Relaxed structures: P-3m1 PdTe2(0001) on F-43m BeTe(110)

10 cells of PdTe2(0001) on 6 of BeTe(110), with [1-100] along [1-1-2]; the film is strained by −1.6% and −3.6% in the plane and +3.5% along its normal. The learned potential PET-MAD placed the film on the substrate, for up to three pairs of terminations. DFT then relaxed up to 6 Å on each side of the interface, with the rest of the substrate held and the rest of the film rigid, and the same atoms of each slab alone.

The interface (60 Be, 30 Pd and 120 Te atoms), relaxed in r2SCAN+rVV10:
210
Lattice="3.9915 5.6448 0 -15.966 11.2897 0 0 0 48" pbc="T T F"
Te 0.005 1.301 6.665
Te -7.978 6.946 6.665
Te -3.986 6.946 6.665
Te 0.005 6.946 6.665
Te -11.969 12.591 6.665
Te -7.978 12.591 6.665
Be -1.99 2.413 7.306
Be -9.974 8.058 7.306
Be -5.982 8.058 7.306
Be -1.99 8.058 7.306
Be -13.965 13.702 7.306
Be -9.974 13.702 7.306
Be 0.002 0.013 8.746
Be -7.981 5.658 8.746
Be -3.989 5.658 8.746
Be 0.002 5.658 8.746
Be -11.972 11.303 8.746
Be -7.981 11.303 8.746
Te -5.985 4.237 8.829
Te -1.993 4.237 8.829
Te 1.998 4.237 8.829
Te -13.968 9.882 8.829
Te -9.976 9.882 8.829
Te -5.985 9.882 8.829
Te 0.002 1.399 10.793
Be -1.994 2.812 10.82
Te -7.981 7.044 10.793
Te -3.989 7.044 10.793
Te 0.002 7.044 10.793
Be -9.977 8.457 10.82
Be -5.985 8.457 10.82
Be -1.994 8.457 10.82
Te -11.972 12.689 10.793
Te -7.981 12.689 10.793
Be -13.968 14.102 10.82
Be -9.977 14.102 10.82
Be 0 0 12.79
Te -5.987 4.234 12.79
Te -1.996 4.234 12.79
Te 1.996 4.234 12.79
Be -7.983 5.645 12.79
Be -3.991 5.645 12.79
Be 0 5.645 12.79
Te -13.97 9.879 12.79
Te -9.979 9.879 12.79
Te -5.987 9.879 12.79
Be -11.974 11.29 12.79
Be -7.983 11.29 12.79
Te 0 1.411 14.785
Be -1.996 2.822 14.785
Be 1.996 2.822 14.785
Te -7.983 7.056 14.785
Te -3.991 7.056 14.785
Te 0 7.056 14.785
Be -9.979 8.467 14.785
Be -5.987 8.467 14.785
Be -1.996 8.467 14.785
Te -11.974 12.701 14.785
Te -7.983 12.701 14.785
Be -9.979 14.112 14.785
Be 0 0 16.781
Te -5.987 4.234 16.781
Te -1.996 4.234 16.781
Te 1.996 4.234 16.781
Be -7.983 5.645 16.781
Be -3.991 5.645 16.781
Be 0 5.645 16.781
Te -13.97 9.879 16.781
Te -9.979 9.879 16.781
Te -5.987 9.879 16.781
Be -11.974 11.29 16.781
Be -7.983 11.29 16.781
Te 0 1.411 18.777
Be -1.996 2.822 18.777
Be 1.996 2.822 18.777
Te -7.983 7.056 18.777
Te -3.991 7.056 18.777
Te 0 7.056 18.777
Be -9.979 8.467 18.777
Be -5.987 8.467 18.777
Be -1.996 8.467 18.777
Te -11.974 12.701 18.777
Te -7.983 12.701 18.777
Be -9.979 14.112 18.777
Be -3.969 5.638 20.74
Te -5.99 9.879 20.744
Be -7.988 11.287 20.746
Be -3.985 11.277 20.738
Be -11.975 16.92 20.746
Te -5.969 4.234 20.759
Te -1.981 4.232 20.769
Te 1.998 4.224 20.764
Be 0.015 5.658 20.813
Te -9.99 9.886 20.757
Be -11.997 11.288 20.807
Te -9.994 15.497 20.779
Te 0.005 1.423 22.729
Te -7.998 7.086 22.711
Te -3.958 7.103 22.705
Be -10.003 8.486 22.749
Be -5.982 8.455 22.715
Te -7.994 12.722 22.732
Be -13.956 14.091 22.745
Be -1.983 2.83 22.769
Be -1.933 8.477 22.764
Be -10.036 14.074 22.778
Te 0.033 7.052 22.858
Te -12.008 12.642 22.862
Be -3.995 10.938 24.239
Be -3.927 5.334 24.256
Be -7.972 10.942 24.283
Be -11.979 16.568 24.271
Te 1.989 4.136 24.759
Te -5.945 4.222 24.767
Te -1.934 4.188 24.793
Te -5.979 9.744 24.77
Te -10.01 9.84 24.766
Te -10.034 15.36 24.832
Be 0.067 5.588 24.872
Be -12.074 11.147 24.872
Te 0.366 6.349 27.464
Te -12.48 11.575 27.506
Te 0.071 2.409 27.63
Te -8.949 13.097 27.725
Te -12.256 15.464 27.742
Te -3.253 4.715 27.851
Te -6.34 6.914 27.924
Te -2.805 8.594 27.919
Te -9.317 9.138 27.956
Te -5.825 10.956 28.029
Pd -2.194 2.575 29.047
Pd 1.393 4.295 29.031
Pd -11.704 9.416 29.097
Pd -14.89 11.675 29.051
Pd -11.266 13.385 29.083
Pd -1.802 6.489 29.188
Pd -5.44 4.797 29.336
Pd -8.143 11.1 29.339
Pd -5.009 8.773 29.376
Pd -8.534 7.104 29.479
Te 2.753 6.143 30.422
Te -0.837 4.383 30.526
Te -13.576 13.55 30.476
Te -10.002 15.259 30.492
Te -0.421 8.312 30.593
Te -10.485 11.289 30.592
Te -4.044 6.642 30.66
Te -6.88 13.026 30.693
Te -7.262 9.02 30.793
Te -3.679 10.592 30.817
Te 0.067 2.384 33.14
Te -3.126 4.641 33.14
Te 0.466 6.335 33.14
Te -6.319 6.899 33.14
Te -2.727 8.593 33.14
Te -9.512 9.157 33.14
Te -5.92 10.851 33.14
Te -12.705 11.415 33.14
Te -9.113 13.109 33.14
Te -12.306 15.367 33.14
Pd -2.205 2.557 34.572
Pd 1.387 4.251 34.572
Pd -5.398 4.815 34.572
Pd -1.806 6.508 34.572
Pd -8.591 7.073 34.572
Pd -4.999 8.767 34.572
Pd -11.785 9.331 34.572
Pd -8.192 11.024 34.572
Pd -14.978 11.589 34.572
Pd -11.386 13.282 34.572
Te -0.884 4.424 36.004
Te 2.708 6.117 36.004
Te -4.077 6.682 36.004
Te -0.485 8.375 36.004
Te -7.27 8.94 36.004
Te -3.678 10.633 36.004
Te -10.464 11.198 36.004
Te -6.871 12.891 36.004
Te -13.657 13.456 36.004
Te -10.065 15.149 36.004
Te 0.037 2.336 38.515
Te -3.156 4.594 38.515
Te 0.436 6.288 38.515
Te -6.349 6.852 38.515
Te -2.757 8.546 38.515
Te -9.542 9.11 38.515
Te -5.95 10.803 38.515
Te -12.736 11.368 38.515
Te -9.143 13.061 38.515
Te -12.336 15.319 38.515
Pd -2.236 2.507 39.922
Pd 1.357 4.201 39.922
Pd -5.429 4.765 39.922
Pd -1.837 6.459 39.922
Pd -8.622 7.023 39.922
Pd -5.03 8.716 39.922
Pd -11.815 9.281 39.922
Pd -8.223 10.974 39.922
Pd -15.009 11.539 39.922
Pd -11.416 13.232 39.922
Te -0.917 4.371 41.357
Te 2.676 6.064 41.357
Te -4.11 6.629 41.357
Te -0.518 8.322 41.357
Te -7.303 8.887 41.357
Te -3.711 10.58 41.357
Te -10.496 11.145 41.357
Te -6.904 12.838 41.357
Te -13.689 13.403 41.357
Te -10.097 15.096 41.357

The strained slab of P-3m1 PdTe2(0001) alone (30 Pd and 60 Te atoms), relaxed in r2SCAN+rVV10:
90
Lattice="3.9915 5.6448 0 -15.966 11.2897 0 0 0 26.88" pbc="T T F"
Te 0.109 2.422 6.656
Te -3.084 4.68 6.655
Te 0.508 6.374 6.655
Te -6.278 6.938 6.654
Te -2.685 8.631 6.654
Te -9.471 9.197 6.655
Te -5.878 10.89 6.654
Te -12.664 11.454 6.656
Te -9.072 13.148 6.655
Te -12.265 15.406 6.655
Pd -2.166 2.594 8.091
Pd 1.426 4.288 8.091
Pd -5.359 4.852 8.09
Pd -1.767 6.546 8.091
Pd -8.552 7.11 8.09
Pd -4.959 8.803 8.09
Pd -11.745 9.368 8.091
Pd -8.152 11.062 8.09
Pd -14.939 11.626 8.09
Pd -11.345 13.32 8.091
Te -0.847 4.46 9.497
Te 2.745 6.154 9.497
Te -4.041 6.718 9.495
Te -0.448 8.412 9.496
Te -7.234 8.976 9.495
Te -3.641 10.669 9.495
Te -10.426 11.234 9.496
Te -6.834 12.927 9.496
Te -13.62 13.491 9.496
Te -10.028 15.186 9.496
Te 0.069 2.373 12.008
Te -3.124 4.63 12.008
Te 0.468 6.324 12.008
Te -6.318 6.888 12.008
Te -2.725 8.582 12.008
Te -9.511 9.146 12.008
Te -5.918 10.84 12.008
Te -12.704 11.404 12.008
Te -9.112 13.098 12.008
Te -12.305 15.356 12.008
Pd -2.204 2.546 13.441
Pd 1.389 4.239 13.441
Pd -5.397 4.804 13.441
Pd -1.804 6.497 13.441
Pd -8.59 7.062 13.441
Pd -4.998 8.755 13.441
Pd -11.783 9.32 13.441
Pd -8.191 11.013 13.441
Pd -14.976 11.578 13.441
Pd -11.384 13.271 13.441
Te -0.883 4.413 14.873
Te 2.71 6.106 14.873
Te -4.076 6.671 14.873
Te -0.483 8.364 14.873
Te -7.269 8.929 14.873
Te -3.677 10.622 14.873
Te -10.462 11.187 14.873
Te -6.87 12.88 14.873
Te -13.655 13.444 14.873
Te -10.063 15.138 14.873
Te 0.039 2.325 17.384
Te -3.154 4.583 17.384
Te 0.438 6.277 17.384
Te -6.348 6.841 17.384
Te -2.755 8.534 17.384
Te -9.541 9.099 17.384
Te -5.948 10.792 17.384
Te -12.734 11.357 17.384
Te -9.142 13.05 17.384
Te -12.335 15.308 17.384
Pd -2.234 2.496 18.791
Pd 1.358 4.189 18.791
Pd -5.428 4.754 18.791
Pd -1.835 6.447 18.791
Pd -8.621 7.012 18.791
Pd -5.028 8.705 18.791
Pd -11.814 9.27 18.791
Pd -8.222 10.963 18.791
Pd -15.007 11.528 18.791
Pd -11.415 13.221 18.791
Te -0.915 4.36 20.226
Te 2.677 6.053 20.226
Te -4.108 6.618 20.226
Te -0.516 8.311 20.226
Te -7.302 8.876 20.226
Te -3.709 10.569 20.226
Te -10.495 11.134 20.226
Te -6.902 12.827 20.226
Te -13.688 13.392 20.226
Te -10.096 15.085 20.226
